Relaxed structures: P63/mmc Cr2AlC(0001) on P42/n Zr3Ge(100)

18 cells of Cr2AlC(0001) on 2 of Zr3Ge(100), with [11-20] along [001]; the film is strained by +2.4% and −5.0% in the plane and +0.7% along its normal. The learned potential PET-MAD placed the film on the substrate, for up to three pairs of terminations. DFT then relaxed up to 6 Å on each side of the interface, with the rest of the substrate held and the rest of the film rigid, and the same atoms of each slab alone.

The interface (36 Al, 36 C, 72 Cr, 24 Ge and 72 Zr atoms), relaxed in r2SCAN+rVV10:
240
Lattice="5.4603 0 0 0 22.1572 0 0 0 43.2" pbc="T T F"
Ge 1.274 3.308 7.504
Zr 4.08 3.885 7.515
Ge 1.274 14.386 7.504
Zr 4.08 14.963 7.515
Zr 2.435 10.018 8.219
Zr 2.435 21.097 8.219
Zr 5.428 0.938 8.388
Zr 5.428 12.017 8.388
Zr 1.501 5.831 8.658
Zr 1.501 16.91 8.658
Zr 5.366 8.645 9.086
Zr 5.366 19.723 9.086
Ge 4.264 6.015 9.203
Ge 4.264 17.094 9.203
Zr 2.728 1.977 9.464
Zr 2.728 13.056 9.464
Zr 0.044 3.531 10.228
Zr 0.044 14.609 10.228
Ge 3.926 10.632 10.374
Ge 3.926 21.71 10.374
Zr 2.703 7.966 10.543
Zr 2.703 19.044 10.543
Zr 1.232 10.804 11.067
Zr 1.232 21.883 11.067
Zr 2.872 4.658 11.385
Zr 2.872 15.737 11.385
Zr 0.177 6.695 11.612
Zr 0.177 17.774 11.612
Ge 1.59 2.29 12.178
Ge 1.59 13.368 12.178
Zr 4.265 1.544 12.319
Zr 4.265 12.622 12.319
Zr 4.251 9.531 12.907
Zr 4.251 20.61 12.907
Ge 1.566 8.812 13.07
Ge 1.566 19.89 13.07
Zr 0.182 4.361 13.519
Zr 0.182 15.44 13.519
Zr 2.912 6.447 13.79
Zr 2.912 17.526 13.79
Zr 1.209 0.295 14.159
Zr 1.209 11.374 14.159
Zr 2.769 3.147 14.609
Zr 2.769 14.226 14.609
Ge 3.894 0.459 14.878
Ge 3.894 11.538 14.878
Zr 0.039 7.536 15.003
Zr 0.039 18.615 15.003
Zr 2.691 9.081 15.759
Zr 2.691 20.16 15.759
Ge 4.296 5.08 15.884
Ge 4.296 16.159 15.884
Zr 5.421 2.392 16.154
Zr 5.421 13.47 16.154
Zr 1.521 5.244 16.603
Zr 1.521 16.323 16.603
Zr 5.278 10.171 16.973
Zr 5.278 21.25 16.973
Zr 2.548 1.178 17.243
Zr 2.548 12.257 17.243
Ge 1.164 7.806 17.692
Ge 1.164 18.885 17.692
Zr 3.939 7.087 17.855
Zr 3.939 18.165 17.855
Zr 3.957 4.035 18.473
Zr 3.864 15.089 18.51
Ge 1.187 3.321 18.582
Ge 1.069 14.415 18.659
Zr 2.634 9.828 18.918
Zr 2.645 20.942 19.059
Zr 5.108 12.052 19.323
Zr 5.33 0.935 19.36
Zr 1.668 5.943 19.76
Zr 1.531 16.979 19.818
Zr 0.012 8.759 20.035
Zr 0.049 19.794 20.18
Zr 2.683 1.889 20.419
Ge 4.422 6.119 20.442
Zr 2.435 12.889 20.456
Ge 4.266 17.168 20.505
Zr 0.17 3.68 21.186
Ge 3.788 10.454 21.25
Ge 3.957 21.656 21.43
Zr 5.401 14.707 21.45
Zr 3.096 19.142 22.243
Zr 3.441 8.021 22.399
Zr 1.021 10.073 22.516
Zr 1.291 21.804 22.489
Zr 3.071 4.836 22.608
Zr 2.7 15.578 22.568
Zr 0.584 6.727 22.664
Zr 0.433 17.713 22.703
Zr 4.396 1.767 22.94
Ge 1.745 2.436 23.008
Zr 4.061 12.435 22.96
Ge 1.357 12.923 23.019
Cr 0.478 3.515 24.876
Cr 1.725 6.009 24.932
Cr 4.398 6.041 24.893
Cr 0.142 8.479 24.915
Cr 2.783 8.496 24.93
Cr 1.375 11.035 24.932
Cr 1.073 15.855 24.927
Cr 3.901 15.874 24.916
Cr 2.313 18.29 24.867
Cr 0.798 20.722 24.916
Cr 3.515 20.794 24.887
Cr 2.007 1.063 25.004
Cr 3.171 3.476 24.965
Cr 4.09 10.936 24.98
Cr 5.377 13.436 25.011
Cr 4.98 18.313 24.984
Cr 4.733 1.018 25.092
Cr 2.61 13.421 25.058
C 4.527 4.38 25.934
C 1.78 4.368 25.994
C 0.275 6.844 25.992
C 3 6.864 26.004
C 1.443 9.344 26.006
C 4.19 9.275 25.981
C 5.433 11.78 26.04
C 3.957 14.267 26.045
C 2.437 16.68 25.956
C 0.913 19.108 25.98
C 3.591 19.171 25.994
C 4.86 21.526 26.041
C 2.115 21.56 25.995
C 0.602 1.915 26.059
C 3.308 1.886 26.108
C 2.706 11.781 26.076
C 1.217 14.265 26.103
C 5.164 16.698 26.051
Cr 0.718 0.23 27.131
Cr 3.426 0.234 27.131
Cr 1.902 2.749 27.14
Cr 4.647 2.764 27.11
Cr 0.373 5.197 27.059
Cr 3.124 5.202 27.074
Cr 1.579 7.674 27.104
Cr 4.318 7.671 27.087
Cr 0.059 10.131 27.093
Cr 2.798 10.127 27.099
Cr 4.045 12.605 27.139
Cr 2.552 15.091 27.122
Cr 1.038 17.509 27.097
Cr 3.729 17.512 27.106
Cr 2.213 19.947 27.09
Cr 4.951 19.936 27.109
Cr 1.298 12.603 27.172
Cr 5.262 15.074 27.156
Al 2.067 1.127 29.213
Al 4.8 1.134 29.201
Al 0.539 3.612 29.204
Al 3.274 3.61 29.201
Al 1.756 6.054 29.183
Al 4.489 6.058 29.188
Al 0.231 8.522 29.196
Al 2.965 8.52 29.194
Al 1.447 10.973 29.205
Al 4.179 10.984 29.206
Al 2.674 13.458 29.214
Al 5.398 13.453 29.224
Al 1.169 15.922 29.214
Al 3.888 15.92 29.218
Al 2.376 18.369 29.207
Al 5.111 18.358 29.202
Al 0.858 20.816 29.205
Al 3.586 20.814 29.206
Cr 0.701 0.282 31.29
Cr 3.431 0.282 31.29
Cr 1.914 2.744 31.29
Cr 4.644 2.744 31.29
Cr 0.397 5.206 31.29
Cr 3.128 5.206 31.29
Cr 1.611 7.668 31.29
Cr 4.341 7.668 31.29
Cr 0.094 10.13 31.29
Cr 2.824 10.13 31.29
Cr 1.308 12.591 31.29
Cr 4.038 12.591 31.29
Cr 2.521 15.053 31.29
Cr 5.251 15.053 31.29
Cr 1.004 17.515 31.29
Cr 3.734 17.515 31.29
Cr 2.217 19.977 31.29
Cr 4.948 19.977 31.29
C 0.584 1.91 32.383
C 3.314 1.91 32.383
C 1.797 4.372 32.383
C 4.527 4.372 32.383
C 0.28 6.833 32.383
C 3.01 6.833 32.383
C 1.494 9.295 32.383
C 4.224 9.295 32.383
C 2.707 11.757 32.383
C 5.437 11.757 32.383
C 1.19 14.219 32.383
C 3.92 14.219 32.383
C 2.404 16.681 32.383
C 5.134 16.681 32.383
C 0.887 19.143 32.383
C 3.617 19.143 32.383
C 2.1 21.605 32.383
C 4.83 21.605 32.383
Cr 1.986 1.08 33.456
Cr 4.716 1.08 33.456
Cr 0.469 3.542 33.456
Cr 3.199 3.542 33.456
Cr 1.682 6.004 33.456
Cr 4.412 6.004 33.456
Cr 0.165 8.466 33.456
Cr 2.896 8.466 33.456
Cr 1.379 10.928 33.456
Cr 4.109 10.928 33.456
Cr 2.592 13.39 33.456
Cr 5.322 13.39 33.456
Cr 1.075 15.852 33.456
Cr 3.806 15.852 33.456
Cr 2.289 18.314 33.456
Cr 5.019 18.314 33.456
Cr 0.772 20.776 33.456
Cr 3.502 20.776 33.456
Al 0.651 0.248 35.63
Al 3.381 0.248 35.63
Al 1.864 2.71 35.63
Al 4.594 2.71 35.63
Al 0.347 5.172 35.63
Al 3.078 5.172 35.63
Al 1.561 7.633 35.63
Al 4.291 7.633 35.63
Al 0.044 10.095 35.63
Al 2.774 10.095 35.63
Al 1.258 12.557 35.63
Al 3.988 12.557 35.63
Al 2.471 15.019 35.63
Al 5.201 15.019 35.63
Al 0.954 17.481 35.63
Al 3.684 17.481 35.63
Al 2.168 19.943 35.63
Al 4.898 19.943 35.63

The strained slab of P63/mmc Cr2AlC(0001) alone (36 Al, 36 C and 72 Cr atoms), relaxed in r2SCAN+rVV10:
144
Lattice="5.4603 0 0 0 22.1572 0 0 0 24" pbc="T T F"
Cr 2.044 1.106 6.704
Cr 4.774 1.106 6.704
Cr 0.527 3.568 6.704
Cr 3.258 3.568 6.704
Cr 1.741 6.03 6.704
Cr 4.471 6.03 6.704
Cr 0.224 8.492 6.704
Cr 2.954 8.492 6.704
Cr 1.438 10.954 6.704
Cr 4.168 10.954 6.704
Cr 2.651 13.416 6.704
Cr 5.381 13.416 6.704
Cr 1.134 15.878 6.704
Cr 3.864 15.878 6.704
Cr 2.348 18.34 6.704
Cr 5.078 18.34 6.704
Cr 0.831 20.802 6.704
Cr 3.561 20.802 6.704
C 0.643 1.938 7.729
C 3.373 1.938 7.729
C 1.856 4.4 7.729
C 4.587 4.4 7.729
C 0.34 6.862 7.729
C 3.07 6.862 7.728
C 1.553 9.324 7.729
C 4.283 9.324 7.729
C 0.036 11.786 7.729
C 2.766 11.786 7.729
C 1.25 14.248 7.729
C 3.98 14.248 7.729
C 2.463 16.71 7.729
C 5.193 16.71 7.729
C 0.946 19.172 7.729
C 3.676 19.172 7.729
C 2.16 21.634 7.729
C 4.89 21.634 7.729
Cr 0.749 0.3 8.835
Cr 3.479 0.3 8.835
Cr 1.962 2.762 8.835
Cr 4.692 2.762 8.835
Cr 0.446 5.224 8.835
Cr 3.176 5.224 8.835
Cr 1.659 7.685 8.835
Cr 4.389 7.685 8.835
Cr 0.142 10.147 8.835
Cr 2.872 10.147 8.835
Cr 1.356 12.609 8.835
Cr 4.086 12.609 8.835
Cr 2.569 15.071 8.835
Cr 5.299 15.071 8.835
Cr 1.052 17.533 8.835
Cr 3.782 17.533 8.835
Cr 2.266 19.995 8.835
Cr 4.996 19.995 8.835
Al 2.117 1.159 10.924
Al 4.847 1.159 10.924
Al 0.6 3.621 10.924
Al 3.33 3.621 10.924
Al 1.814 6.083 10.924
Al 4.544 6.083 10.924
Al 0.297 8.544 10.924
Al 3.027 8.544 10.924
Al 1.51 11.006 10.924
Al 4.24 11.006 10.924
Al 2.724 13.468 10.924
Al 5.454 13.468 10.924
Al 1.207 15.93 10.924
Al 3.937 15.93 10.924
Al 2.42 18.392 10.924
Al 5.151 18.392 10.924
Al 0.904 20.854 10.924
Al 3.634 20.854 10.924
Cr 0.757 0.304 13.011
Cr 3.487 0.304 13.011
Cr 1.97 2.766 13.011
Cr 4.7 2.766 13.011
Cr 0.453 5.228 13.011
Cr 3.184 5.228 13.011
Cr 1.667 7.69 13.011
Cr 4.397 7.69 13.011
Cr 0.15 10.152 13.011
Cr 2.88 10.152 13.011
Cr 1.363 12.614 13.011
Cr 4.093 12.614 13.011
Cr 2.577 15.076 13.011
Cr 5.307 15.076 13.011
Cr 1.06 17.538 13.011
Cr 3.79 17.538 13.011
Cr 2.273 20 13.011
Cr 5.004 20 13.011
C 0.639 1.932 14.105
C 3.37 1.932 14.105
C 1.853 4.394 14.105
C 4.583 4.394 14.105
C 0.336 6.856 14.105
C 3.066 6.856 14.105
C 1.55 9.318 14.105
C 4.28 9.318 14.105
C 0.033 11.78 14.105
C 2.763 11.78 14.105
C 1.246 14.242 14.105
C 3.976 14.242 14.105
C 2.46 16.704 14.105
C 5.19 16.704 14.105
C 0.943 19.166 14.105
C 3.673 19.166 14.105
C 2.156 21.628 14.105
C 4.886 21.628 14.105
Cr 2.041 1.103 15.177
Cr 4.771 1.103 15.177
Cr 0.525 3.565 15.177
Cr 3.255 3.565 15.177
Cr 1.738 6.027 15.177
Cr 4.468 6.027 15.177
Cr 0.221 8.489 15.177
Cr 2.951 8.489 15.177
Cr 1.435 10.95 15.177
Cr 4.165 10.95 15.177
Cr 2.648 13.412 15.177
Cr 5.378 13.412 15.177
Cr 1.131 15.874 15.177
Cr 3.862 15.874 15.177
Cr 2.345 18.336 15.177
Cr 5.075 18.336 15.177
Cr 0.828 20.798 15.177
Cr 3.558 20.798 15.177
Al 0.707 0.27 17.351
Al 3.437 0.27 17.351
Al 1.92 2.732 17.351
Al 4.65 2.732 17.351
Al 0.403 5.194 17.351
Al 3.134 5.194 17.351
Al 1.617 7.656 17.351
Al 4.347 7.656 17.351
Al 0.1 10.118 17.351
Al 2.83 10.118 17.351
Al 1.313 12.58 17.351
Al 4.044 12.58 17.351
Al 2.527 15.042 17.351
Al 5.257 15.042 17.351
Al 1.01 17.504 17.351
Al 3.74 17.504 17.351
Al 2.224 19.966 17.351
Al 4.954 19.966 17.351

The interface (36 Al, 36 C, 72 Cr, 24 Ge and 72 Zr atoms), relaxed in r2SCAN+rVV10:
240
Lattice="5.4603 0 0 0 22.1572 0 0 0 43.2" pbc="T T F"
Zr 2.363 10.204 7.618
Zr 2.363 21.282 7.618
Zr 5.452 0.844 7.84
Zr 5.452 11.923 7.84
Zr 1.574 5.7 8.195
Zr 1.574 16.779 8.195
Zr 5.414 8.619 8.507
Zr 5.414 19.698 8.507
Ge 4.33 5.969 8.647
Ge 4.33 17.047 8.647
Zr 2.675 2.034 8.857
Zr 2.675 13.112 8.857
Zr 0.001 3.552 9.585
Zr 0.001 14.631 9.585
Ge 3.917 10.636 9.778
Ge 3.917 21.714 9.778
Zr 2.723 7.969 9.894
Zr 2.723 19.047 9.894
Zr 1.23 10.785 10.498
Zr 1.23 21.863 10.498
Zr 2.851 4.67 10.848
Zr 2.851 15.749 10.848
Zr 0.242 6.699 11.036
Zr 0.242 17.778 11.036
Ge 1.566 2.291 11.556
Ge 1.566 13.37 11.556
Zr 4.249 1.547 11.695
Zr 4.249 12.625 11.695
Zr 4.247 9.521 12.316
Zr 4.247 20.599 12.316
Ge 1.577 8.795 12.476
Ge 1.577 19.874 12.476
Zr 0.182 4.361 12.922
Zr 0.182 15.44 12.922
Zr 2.912 6.447 13.192
Zr 2.912 17.526 13.192
Zr 1.209 0.295 13.561
Zr 1.209 11.374 13.561
Zr 2.769 3.147 14.011
Zr 2.769 14.226 14.011
Ge 3.894 0.459 14.281
Ge 3.894 11.538 14.281
Zr 0.039 7.536 14.406
Zr 0.039 18.615 14.406
Zr 2.691 9.081 15.162
Zr 2.691 20.16 15.162
Ge 4.296 5.08 15.287
Ge 4.296 16.159 15.287
Zr 5.421 2.392 15.556
Zr 5.421 13.47 15.556
Zr 1.521 5.244 16.006
Zr 1.521 16.323 16.006
Zr 5.278 10.171 16.375
Zr 5.278 21.25 16.375
Zr 2.548 1.178 16.646
Zr 2.548 12.257 16.646
Ge 1.164 7.806 17.094
Ge 1.164 18.885 17.094
Zr 3.939 7.087 17.258
Zr 3.939 18.165 17.258
Zr 3.939 3.992 17.849
Zr 3.939 15.071 17.849
Ge 1.164 3.272 18.012
Ge 1.164 14.351 18.012
Zr 2.665 9.965 18.32
Zr 2.587 21.042 18.423
Zr 5.312 0.93 18.685
Zr 5.227 12.048 18.746
Zr 1.463 5.727 19.115
Zr 1.467 16.853 19.156
Zr 0.009 8.649 19.531
Zr 5.446 19.794 19.698
Ge 4.273 5.962 19.872
Ge 4.246 16.984 19.9
Zr 2.58 2.144 20.017
Zr 2.599 12.993 19.993
Zr 5.235 3.388 20.499
Zr 2.618 8.025 20.514
Ge 3.958 10.562 20.752
Zr 5.457 14.556 20.781
Zr 2.695 19.063 20.76
Ge 3.893 21.965 20.771
Zr 1.231 0.14 21.991
Zr 1.431 10.481 22.142
Zr 2.799 15.656 22.244
Zr 2.798 5.192 22.289
Zr 0.095 17.336 22.433
Zr 0.062 5.507 22.491
Zr 3.961 1.95 22.701
Zr 4.355 8.619 22.682
Zr 4.246 12.482 22.662
Ge 1.556 13.19 22.73
Ge 1.258 2.754 22.805
Ge 1.253 19.75 22.902
Zr 4.038 20.316 22.865
Ge 1.659 7.867 22.987
Cr 3.558 4.024 24.816
Cr 4.419 11.332 24.837
Cr 1.68 11.48 24.769
Cr 0.18 13.877 24.762
Cr 2.891 13.904 24.8
Cr 1.418 16.346 24.798
Cr 4.123 16.335 24.751
Cr 2.609 18.812 24.803
Cr 2.326 1.55 24.863
Cr 5.128 1.548 24.89
Cr 0.832 4.042 24.87
Cr 1.988 6.479 24.926
Cr 4.728 6.521 24.853
Cr 0.484 8.941 24.908
Cr 3.143 8.932 24.925
Cr 5.386 18.829 24.855
Cr 1.102 21.235 24.877
Cr 3.872 21.306 24.983
C 4.314 13.041 25.841
C 0.069 15.514 25.826
C 4.025 17.951 25.846
C 2.236 3.196 25.918
C 4.957 3.202 25.915
C 0.664 5.671 25.949
C 3.42 5.652 25.923
C 0.382 10.599 25.902
C 3.055 10.602 25.908
C 1.573 13.071 25.892
C 2.81 15.516 25.882
C 1.311 17.944 25.902
C 2.514 20.419 25.948
C 1.032 0.717 25.976
C 3.743 0.786 25.971
C 1.868 8.107 26.04
C 4.598 8.134 25.965
C 5.268 20.432 25.996
Cr 4.222 14.678 26.945
Cr 0.903 2.391 27.031
Cr 3.632 2.393 27.026
Cr 2.099 4.82 27.015
Cr 4.821 4.823 27.016
Cr 1.754 9.802 27.038
Cr 4.495 9.776 27.019
Cr 0.248 12.238 26.963
Cr 2.989 12.238 26.973
Cr 1.47 14.691 26.963
Cr 2.718 17.133 26.975
Cr 5.425 17.131 26.969
Cr 1.208 19.574 27.034
Cr 3.924 19.567 27.011
Cr 2.418 22.074 27.048
Cr 0.54 7.298 27.072
Cr 3.299 7.28 27.057
Cr 5.153 22.072 27.06
Al 2.249 1.514 29.111
Al 4.977 1.518 29.117
Al 0.724 3.975 29.112
Al 3.453 3.975 29.113
Al 1.932 6.43 29.116
Al 4.66 6.426 29.123
Al 0.402 8.918 29.114
Al 3.139 8.911 29.111
Al 1.623 11.389 29.095
Al 4.352 11.378 29.092
Al 0.114 13.833 29.083
Al 2.848 13.835 29.08
Al 1.335 16.283 29.08
Al 4.07 16.274 29.081
Al 2.561 18.725 29.103
Al 5.284 18.725 29.098
Al 1.044 21.197 29.117
Al 3.771 21.189 29.115
Cr 0.874 2.367 31.189
Cr 3.604 2.367 31.189
Cr 2.087 4.829 31.189
Cr 4.818 4.829 31.189
Cr 0.571 7.291 31.189
Cr 3.301 7.291 31.189
Cr 1.784 9.753 31.189
Cr 4.514 9.753 31.189
Cr 0.267 12.215 31.189
Cr 2.997 12.215 31.189
Cr 1.481 14.677 31.189
Cr 4.211 14.677 31.189
Cr 2.694 17.139 31.189
Cr 5.424 17.139 31.189
Cr 1.177 19.601 31.189
Cr 3.908 19.601 31.189
Cr 2.391 22.063 31.189
Cr 5.121 22.063 31.189
C 0.991 0.74 32.282
C 3.721 0.74 32.282
C 2.205 3.201 32.282
C 4.935 3.201 32.282
C 0.688 5.663 32.282
C 3.418 5.663 32.282
C 1.901 8.125 32.282
C 4.631 8.125 32.282
C 0.385 10.587 32.282
C 3.115 10.587 32.282
C 1.598 13.049 32.282
C 4.328 13.049 32.282
C 0.081 15.511 32.282
C 2.811 15.511 32.282
C 1.295 17.973 32.282
C 4.025 17.973 32.282
C 2.508 20.435 32.282
C 5.238 20.435 32.282
Cr 2.319 1.569 33.355
Cr 5.05 1.569 33.355
Cr 0.803 4.031 33.355
Cr 3.533 4.031 33.355
Cr 2.016 6.493 33.355
Cr 4.746 6.493 33.355
Cr 0.499 8.955 33.355
Cr 3.23 8.955 33.355
Cr 1.713 11.416 33.355
Cr 4.443 11.416 33.355
Cr 0.196 13.878 33.355
Cr 2.926 13.878 33.355
Cr 1.409 16.34 33.355
Cr 4.14 16.34 33.355
Cr 2.623 18.802 33.355
Cr 5.353 18.802 33.355
Cr 1.106 21.264 33.355
Cr 3.836 21.264 33.355
Al 0.924 2.401 35.529
Al 3.654 2.401 35.529
Al 2.137 4.863 35.529
Al 4.867 4.863 35.529
Al 0.621 7.325 35.529
Al 3.351 7.325 35.529
Al 1.834 9.787 35.529
Al 4.564 9.787 35.529
Al 0.317 12.249 35.529
Al 3.047 12.249 35.529
Al 1.531 14.711 35.529
Al 4.261 14.711 35.529
Al 0.014 17.173 35.529
Al 2.744 17.173 35.529
Al 1.227 19.635 35.529
Al 3.957 19.635 35.529
Al 2.441 22.097 35.529
Al 5.171 22.097 35.529

The interface (36 Al, 36 C, 72 Cr, 24 Ge and 72 Zr atoms), relaxed in r2SCAN+rVV10:
240
Lattice="5.4603 0 0 0 22.1572 0 0 0 43.2" pbc="T T F"
Ge 1.363 7.91 7.53
Ge 1.363 18.988 7.53
Zr 4.044 7.181 7.661
Zr 4.044 18.259 7.661
Ge 1.189 3.239 8.221
Zr 4.011 4.002 8.166
Ge 1.189 14.318 8.221
Zr 4.011 15.08 8.166
Zr 2.559 9.992 8.851
Zr 2.559 21.071 8.851
Zr 5.386 0.949 9.133
Zr 5.386 12.027 9.133
Zr 1.455 5.771 9.245
Zr 1.455 16.849 9.245
Zr 5.376 8.69 9.861
Zr 5.376 19.768 9.861
Ge 4.235 5.976 10.072
Ge 4.235 17.055 10.072
Zr 2.7 2.026 10.179
Zr 2.7 13.105 10.179
Zr 0.007 3.51 10.958
Zr 0.007 14.589 10.958
Ge 3.914 10.656 11.114
Ge 3.914 21.735 11.114
Zr 2.721 7.941 11.292
Zr 2.721 19.02 11.292
Zr 1.229 10.797 11.79
Zr 1.229 21.875 11.79
Zr 2.869 4.634 12.162
Zr 2.869 15.713 12.162
Zr 0.156 6.697 12.441
Zr 0.156 17.775 12.441
Ge 1.566 2.267 12.891
Ge 1.566 13.345 12.891
Zr 4.251 1.547 13.054
Zr 4.251 12.626 13.054
Zr 4.251 9.531 13.645
Zr 4.251 20.61 13.645
Ge 1.566 8.812 13.809
Ge 1.566 19.89 13.809
Zr 0.182 4.361 14.257
Zr 0.182 15.44 14.257
Zr 2.912 6.447 14.528
Zr 2.912 17.526 14.528
Zr 1.209 0.295 14.897
Zr 1.209 11.374 14.897
Zr 2.769 3.147 15.347
Zr 2.769 14.226 15.347
Ge 3.894 0.459 15.617
Ge 3.894 11.538 15.617
Zr 0.039 7.536 15.742
Zr 0.039 18.615 15.742
Zr 2.691 9.081 16.497
Zr 2.691 20.16 16.497
Ge 4.296 5.08 16.622
Ge 4.296 16.159 16.622
Zr 5.421 2.392 16.892
Zr 5.421 13.47 16.892
Zr 1.521 5.244 17.342
Zr 1.521 16.323 17.342
Zr 5.278 10.171 17.711
Zr 5.278 21.25 17.711
Zr 2.548 1.178 17.981
Zr 2.548 12.257 17.981
Ge 1.169 7.833 18.405
Ge 1.176 18.935 18.412
Zr 3.934 7.113 18.473
Zr 3.946 18.22 18.459
Zr 3.934 3.917 19.164
Zr 3.927 15.01 19.234
Ge 1.176 3.252 19.398
Ge 1.169 14.305 19.493
Zr 2.707 20.971 19.825
Zr 2.603 9.876 19.878
Zr 5.225 0.954 20.008
Zr 5.121 12.045 20.065
Zr 1.476 5.843 20.337
Zr 1.435 16.973 20.32
Zr 5.312 8.816 20.725
Zr 0.015 19.944 20.832
Ge 4.214 5.977 20.909
Ge 4.151 17.191 20.927
Zr 2.794 2.054 21.378
Zr 2.651 13.085 21.728
Zr 0.007 3.282 22.271
Zr 5.395 14.522 22.255
Zr 2.853 7.931 22.455
Ge 4.119 21.915 22.534
Ge 3.834 10.657 22.588
Zr 2.849 19.287 22.556
Zr 1.362 0.109 22.66
Zr 1.105 10.652 22.703
Zr 2.656 4.713 22.816
Zr 2.711 15.759 22.823
Zr 0.286 6.699 22.945
Zr 0.217 17.826 22.97
Cr 4.467 1.718 24.734
Cr 1.807 1.796 24.766
Cr 3.634 9.126 24.81
Cr 5.098 11.543 24.815
Cr 2.452 11.575 24.81
Cr 1.24 14.025 24.798
Cr 3.902 14.058 24.846
Cr 0.205 21.35 24.784
Cr 3 21.364 24.845
Cr 0.585 4.254 24.919
Cr 0.896 9.03 24.872
Cr 3.346 4.195 25.033
Cr 2.1 6.594 24.999
Cr 5.422 16.439 24.983
Cr 2.693 16.58 25.048
Cr 1.502 18.909 25.017
Cr 4.22 18.898 25.008
Cr 4.751 6.617 25.068
C 0.37 0.888 25.78
C 3.095 0.879 25.849
C 1.012 10.735 25.859
C 3.734 10.73 25.934
C 2.524 13.19 25.913
C 5.262 13.197 25.858
C 1.577 20.591 25.929
C 4.668 3.302 25.968
C 1.897 3.354 25.968
C 2.237 8.286 25.96
C 4.931 8.3 25.985
C 1.304 15.618 26.003
C 4.018 15.62 26.014
C 4.317 20.569 25.971
C 0.686 5.815 26.082
C 3.389 5.787 26.141
C 0.079 18.097 26.092
C 2.823 18.152 26.142
Cr 1.676 0.086 26.952
Cr 4.441 0.086 26.973
Cr 0.507 2.461 26.996
Cr 3.228 2.469 27.021
Cr 2.319 9.926 27.011
Cr 5.076 9.942 27.025
Cr 1.106 12.353 26.975
Cr 3.857 12.373 27.012
Cr 1.983 4.946 27.148
Cr 4.747 4.949 27.15
Cr 0.801 7.483 27.097
Cr 3.535 7.494 27.116
Cr 2.622 14.781 27.071
Cr 5.359 14.772 27.055
Cr 0.193 19.794 27.098
Cr 2.909 19.826 27.1
Cr 1.39 17.256 27.155
Cr 4.141 17.261 27.153
Al 1.854 1.65 29.138
Al 4.591 1.655 29.132
Al 3.694 9.081 29.149
Al 2.473 11.519 29.127
Al 5.208 11.519 29.135
Al 1.25 13.944 29.148
Al 0.354 21.389 29.132
Al 3.079 21.397 29.138
Al 0.633 4.082 29.177
Al 3.363 4.09 29.17
Al 2.168 6.595 29.177
Al 4.906 6.597 29.171
Al 0.968 9.072 29.152
Al 3.985 13.951 29.152
Al 0.037 16.399 29.184
Al 2.765 16.407 29.181
Al 1.559 18.91 29.173
Al 4.29 18.916 29.17
Cr 1.712 0.054 31.241
Cr 4.443 0.054 31.241
Cr 0.499 2.516 31.241
Cr 3.229 2.516 31.241
Cr 2.016 4.978 31.241
Cr 4.746 4.978 31.241
Cr 0.802 7.439 31.241
Cr 3.533 7.439 31.241
Cr 2.319 9.901 31.241
Cr 5.049 9.901 31.241
Cr 1.106 12.363 31.241
Cr 3.836 12.363 31.241
Cr 2.623 14.825 31.241
Cr 5.353 14.825 31.241
Cr 1.409 17.287 31.241
Cr 4.139 17.287 31.241
Cr 0.196 19.749 31.241
Cr 2.926 19.749 31.241
C 0.382 0.888 32.335
C 3.112 0.888 32.335
C 1.899 3.35 32.335
C 4.629 3.35 32.335
C 0.685 5.812 32.335
C 3.415 5.812 32.335
C 2.202 8.274 32.335
C 4.932 8.274 32.335
C 0.989 10.736 32.335
C 3.719 10.736 32.335
C 2.505 13.197 32.335
C 5.236 13.197 32.335
C 1.292 15.659 32.335
C 4.022 15.659 32.335
C 0.079 18.121 32.335
C 2.809 18.121 32.335
C 1.595 20.583 32.335
C 4.325 20.583 32.335
Cr 1.784 1.717 33.408
Cr 4.514 1.717 33.408
Cr 0.57 4.179 33.408
Cr 3.3 4.179 33.408
Cr 2.087 6.641 33.408
Cr 4.817 6.641 33.408
Cr 0.874 9.103 33.408
Cr 3.604 9.103 33.408
Cr 2.391 11.565 33.408
Cr 5.121 11.565 33.408
Cr 1.177 14.027 33.408
Cr 3.907 14.027 33.408
Cr 2.694 16.489 33.408
Cr 5.424 16.489 33.408
Cr 1.48 18.951 33.408
Cr 4.211 18.951 33.408
Cr 0.267 21.413 33.408
Cr 2.997 21.413 33.408
Al 1.663 0.088 35.582
Al 4.393 0.088 35.582
Al 0.449 2.55 35.582
Al 3.179 2.55 35.582
Al 1.966 5.012 35.582
Al 4.696 5.012 35.582
Al 0.752 7.474 35.582
Al 3.483 7.474 35.582
Al 2.269 9.935 35.582
Al 4.999 9.935 35.582
Al 1.056 12.397 35.582
Al 3.786 12.397 35.582
Al 2.573 14.859 35.582
Al 5.303 14.859 35.582
Al 1.359 17.321 35.582
Al 4.089 17.321 35.582
Al 0.146 19.783 35.582
Al 2.876 19.783 35.582
